Relaxed structures from a DFT study of BCl3 adsorbed on Si0.5Ge0.5(100), with OH on each dimer's Si and H on its Ge, on alternate sides of the row

They can include metastable forms and reference structures, such as a clean host or a free molecule. Learned potentials proposed many of the starting structures, and made any amorphous part.

A slab (BCl3Ge28H24O4Si28), relaxed in r2SCAN+rVV10 with the first 32 atoms held:
88
Lattice="11.0667 0 0 0 11.0667 0 0 0 32" pbc="T T F"
H 3.598 0.842 5.015
H 9.121 0.841 5.006
H 4.704 1.916 5.021
H 10.257 1.954 5.036
H 0.807 3.582 5.037
H 6.372 3.599 5.017
H 1.93 4.685 5.029
H 7.483 4.721 5.046
H 9.133 6.326 5.044
H 3.584 6.371 5
H 4.724 7.489 5.036
H 10.237 7.505 5.044
H 0.831 9.102 5.049
H 6.342 9.119 5.042
H 1.928 10.234 5.017
H 7.467 10.225 5.018
Ge 2.767 0 5.959
Ge 8.3 0 5.959
Si 0 2.767 5.959
Ge 5.533 2.767 5.959
Ge 2.767 5.533 5.959
Si 8.3 5.533 5.959
Si 0 8.3 5.959
Si 5.533 8.3 5.959
Si 1.383 1.383 7.343
Ge 6.917 1.383 7.343
Si 4.15 4.15 7.343
Ge 9.683 4.15 7.343
Si 1.383 6.917 7.343
Si 6.917 6.917 7.343
Ge 4.15 9.683 7.343
Ge 9.683 9.683 7.343
Si 2.719 2.808 8.673
Si 0.046 5.514 8.702
Ge 5.539 5.527 8.721
Ge 2.754 8.276 8.742
Si 8.257 8.308 8.686
Si 5.546 11.053 8.712
Ge 0.003 0.04 8.764
Ge 8.336 2.737 8.789
Ge 4.116 1.392 9.984
Ge 9.658 6.9 9.985
Si 1.354 4.121 10.132
Si 6.939 4.157 10.065
Si 1.398 9.695 10.067
Si 9.723 1.396 10.231
Ge 4.163 6.914 10.214
Ge 6.914 9.683 10.161
Ge 5.535 2.773 11.373
Si 8.285 5.54 11.364
Ge 11.046 8.317 11.375
Si 2.769 11.064 11.362
Ge 8.341 0.011 11.643
Si 0.025 2.765 11.596
Ge 2.72 5.48 11.596
Si 5.548 8.313 11.609
Si 1.474 1.313 12.845
Si 6.981 6.856 12.819
Si 4.115 9.777 12.814
Ge 4.202 4.077 12.938
Ge 9.62 4.231 12.878
Ge 1.268 6.936 12.926
Si 9.747 9.601 12.925
Ge 6.837 1.449 12.951
Si 0.578 10.51 13.96
Si 5.026 0.428 14.129
Si 6.007 5.125 14.092
Ge 8.783 7.77 14.127
Ge 2.322 8.81 14.067
Ge 3.294 2.167 14.164
Ge 7.718 3.379 14.158
Si 10.506 6.037 14.181
H 2.88 2.513 15.599
H 8.051 3.096 15.625
O 5.502 5.57 15.605
H 8.344 8.133 15.552
H 2.633 8.575 15.558
O 5.375 10.915 15.637
O 0.322 10.8 15.711
Cl 10.864 2.393 15.832
O 10.826 5.715 15.763
Cl 8.733 0.207 15.961
H 10.917 4.797 16.044
H 6.058 0.298 16.144
H 6.103 6.097 16.139
H 0.942 10.375 16.322
B 10.44 0.694 16.448
Cl 10.788 0.475 18.213

A slab (BCl3Ge28H24O4Si28), relaxed in r2SCAN+rVV10 with the first 32 atoms held:
88
Lattice="11.0667 0 0 0 11.0667 0 0 0 32" pbc="T T F"
H 3.598 0.842 5.015
H 9.121 0.841 5.006
H 4.704 1.916 5.021
H 10.257 1.954 5.036
H 0.807 3.582 5.037
H 6.372 3.599 5.017
H 1.93 4.685 5.029
H 7.483 4.721 5.046
H 9.133 6.326 5.044
H 3.584 6.371 5
H 4.724 7.489 5.036
H 10.237 7.505 5.044
H 0.831 9.102 5.049
H 6.342 9.119 5.042
H 1.928 10.234 5.017
H 7.467 10.225 5.018
Ge 2.767 0 5.959
Ge 8.3 0 5.959
Si 0 2.767 5.959
Ge 5.533 2.767 5.959
Ge 2.767 5.533 5.959
Si 8.3 5.533 5.959
Si 0 8.3 5.959
Si 5.533 8.3 5.959
Si 1.383 1.383 7.343
Ge 6.917 1.383 7.343
Si 4.15 4.15 7.343
Ge 9.683 4.15 7.343
Si 1.383 6.917 7.343
Si 6.917 6.917 7.343
Ge 4.15 9.683 7.343
Ge 9.683 9.683 7.343
Si 2.723 2.811 8.673
Si 0.046 5.519 8.7
Ge 5.539 5.53 8.724
Ge 2.757 8.276 8.744
Si 8.253 8.305 8.688
Si 5.545 11.047 8.713
Ge 0.004 0.039 8.762
Ge 8.333 2.739 8.786
Ge 4.11 1.383 9.983
Ge 9.662 6.908 9.987
Si 1.373 4.144 10.127
Si 6.938 4.159 10.068
Si 1.403 9.697 10.065
Si 9.715 1.395 10.222
Ge 4.172 6.92 10.222
Ge 6.891 9.66 10.167
Ge 5.531 2.768 11.368
Si 8.281 5.55 11.365
Ge 11.054 8.322 11.372
Si 2.775 11.054 11.369
Si 0.044 2.773 11.551
Ge 2.728 5.513 11.617
Ge 8.33 11.05 11.615
Si 5.527 8.306 11.659
Si 1.446 1.307 12.798
Ge 9.669 4.247 12.833
Ge 6.811 1.394 12.925
Ge 4.191 4.066 12.949
Si 7.004 6.863 12.868
Ge 1.299 7 12.948
Si 9.754 9.608 12.899
Si 4.072 9.768 12.87
Si 6.125 4.991 13.998
Ge 3.244 2.166 14.145
Ge 7.835 3.261 14.103
Ge 8.828 7.776 14.142
Ge 2.204 8.937 14.126
Si 0.447 10.641 14.051
Si 4.987 0.448 14.158
Si 10.555 6.031 14.156
O 11.004 0.015 15.565
H 2.807 2.518 15.576
H 8.149 3.024 15.594
H 8.418 8.153 15.569
H 2.518 8.655 15.599
O 5.389 0.12 15.721
O 5.847 5.275 15.748
O 10.88 5.477 15.677
Cl 5.327 7.931 15.799
Cl 3.189 5.756 16.005
H 0.533 0.548 16.098
H 5.274 10.29 16.055
H 0.522 5.902 16.171
H 6.465 4.858 16.366
B 4.9 6.253 16.465
Cl 5.26 6.087 18.234

A slab (BCl3Ge28H24O4Si28), relaxed in r2SCAN+rVV10 with the first 32 atoms held:
88
Lattice="11.0667 0 0 0 11.0667 0 0 0 32" pbc="T T F"
H 3.598 0.842 5.015
H 9.121 0.841 5.006
H 4.704 1.916 5.021
H 10.257 1.954 5.036
H 0.807 3.582 5.037
H 6.372 3.599 5.017
H 1.93 4.685 5.029
H 7.483 4.721 5.046
H 9.133 6.326 5.044
H 3.584 6.371 5
H 4.724 7.489 5.036
H 10.237 7.505 5.044
H 0.831 9.102 5.049
H 6.342 9.119 5.042
H 1.928 10.234 5.017
H 7.467 10.225 5.018
Ge 2.767 0 5.959
Ge 8.3 0 5.959
Si 0 2.767 5.959
Ge 5.533 2.767 5.959
Ge 2.767 5.533 5.959
Si 8.3 5.533 5.959
Si 0 8.3 5.959
Si 5.533 8.3 5.959
Si 1.383 1.383 7.343
Ge 6.917 1.383 7.343
Si 4.15 4.15 7.343
Ge 9.683 4.15 7.343
Si 1.383 6.917 7.343
Si 6.917 6.917 7.343
Ge 4.15 9.683 7.343
Ge 9.683 9.683 7.343
Si 2.723 2.811 8.674
Si 0.047 5.521 8.703
Ge 5.538 5.526 8.723
Ge 2.752 8.273 8.741
Si 8.258 8.307 8.69
Si 5.553 11.05 8.712
Ge 0 0.041 8.762
Ge 8.332 2.735 8.786
Ge 4.129 1.396 9.98
Ge 9.663 6.908 9.995
Si 1.365 4.138 10.13
Si 6.935 4.15 10.066
Si 1.393 9.692 10.059
Si 9.713 1.392 10.227
Ge 4.162 6.913 10.215
Ge 6.911 9.677 10.168
Si 2.791 11.046 11.332
Ge 5.535 2.773 11.393
Si 8.288 5.53 11.356
Ge 11.043 8.335 11.394
Si 0.025 2.775 11.562
Ge 2.722 5.497 11.617
Si 5.542 8.304 11.616
Ge 8.334 0.007 11.652
Si 1.481 1.309 12.762
Si 6.98 6.834 12.809
Si 4.101 9.77 12.818
Ge 9.636 4.23 12.866
Ge 1.279 6.976 12.947
Ge 6.837 1.444 12.971
Ge 4.207 4.085 12.963
Si 9.736 9.608 12.954
Si 0.562 10.575 13.957
Si 5.013 0.42 14.137
Ge 3.268 2.155 14.141
Si 6.038 5.104 14.119
Ge 8.768 7.753 14.122
Ge 2.304 8.86 14.117
Ge 7.766 3.353 14.178
Si 10.514 6.035 14.163
H 8.274 8.071 15.536
O 0.242 0.202 15.566
H 2.77 2.466 15.569
H 8.174 3.035 15.623
O 5.542 5.566 15.628
H 2.673 8.589 15.578
O 10.839 5.501 15.691
O 5.319 10.916 15.653
H 0.761 0.976 15.837
H 6.079 0.186 16.137
H 6.132 6.121 16.145
Cl 8.645 11.015 16.055
H 11.044 6.168 16.353
B 10.37 10.787 16.691
Cl 10.757 9.008 16.972
Cl 10.744 0.781 18.113

A slab (BCl3Ge28H24O4Si28), relaxed in r2SCAN+rVV10 with the first 32 atoms held:
88
Lattice="11.0667 0 0 0 11.0667 0 0 0 32" pbc="T T F"
H 3.598 0.842 5.015
H 9.121 0.841 5.006
H 4.704 1.916 5.021
H 10.257 1.954 5.036
H 0.807 3.582 5.037
H 6.372 3.599 5.017
H 1.93 4.685 5.029
H 7.483 4.721 5.046
H 9.133 6.326 5.044
H 3.584 6.371 5
H 4.724 7.489 5.036
H 10.237 7.505 5.044
H 0.831 9.102 5.049
H 6.342 9.119 5.042
H 1.928 10.234 5.017
H 7.467 10.225 5.018
Ge 2.767 0 5.959
Ge 8.3 0 5.959
Si 0 2.767 5.959
Ge 5.533 2.767 5.959
Ge 2.767 5.533 5.959
Si 8.3 5.533 5.959
Si 0 8.3 5.959
Si 5.533 8.3 5.959
Si 1.383 1.383 7.343
Ge 6.917 1.383 7.343
Si 4.15 4.15 7.343
Ge 9.683 4.15 7.343
Si 1.383 6.917 7.343
Si 6.917 6.917 7.343
Ge 4.15 9.683 7.343
Ge 9.683 9.683 7.343
Si 2.724 2.809 8.676
Si 0.046 5.519 8.704
Ge 5.535 5.527 8.722
Ge 2.754 8.278 8.738
Si 8.261 8.303 8.691
Si 5.551 11.047 8.716
Ge 0.001 0.042 8.761
Ge 8.33 2.739 8.783
Ge 4.119 1.388 9.989
Ge 9.667 6.905 9.998
Si 1.365 4.134 10.13
Si 6.94 4.162 10.066
Si 1.39 9.688 10.062
Si 9.712 1.396 10.217
Ge 4.159 6.915 10.209
Ge 6.91 9.668 10.17
Ge 5.551 2.762 11.384
Si 8.287 5.539 11.368
Ge 11.059 8.316 11.394
Si 2.778 11.042 11.354
Si 0.013 2.782 11.558
Ge 2.708 5.514 11.61
Si 5.542 8.288 11.621
Ge 8.355 11.058 11.633
Si 1.393 1.268 12.781
Si 6.995 6.849 12.837
Si 4.083 9.729 12.825
Ge 4.255 4.16 12.938
Ge 9.643 4.244 12.872
Si 9.777 9.613 12.928
Ge 6.865 1.426 12.956
Ge 1.284 6.978 12.978
Ge 3.339 2.125 13.868
Si 5.048 0.369 14.098
Ge 8.775 7.804 14.134
Si 0.495 10.593 14.118
Ge 7.789 3.323 14.18
Si 6.102 5.112 14.159
Si 10.492 6.068 14.191
Ge 2.273 8.88 14.151
H 2.869 2.445 15.477
O 0 0 15.613
H 8.2 2.972 15.617
O 5.763 5.716 15.646
H 8.335 8.173 15.553
H 2.698 8.545 15.586
O 5.262 10.936 15.646
O 10.697 5.721 15.78
H 0.4 5.204 16.057
H 0.609 0.487 16.183
H 5.357 0.555 16.32
H 5.378 5.113 16.294
Cl 2.567 4.698 16.542
B 3.046 2.944 16.683
Cl 4.835 2.777 17.073
Cl 1.958 1.9 17.679
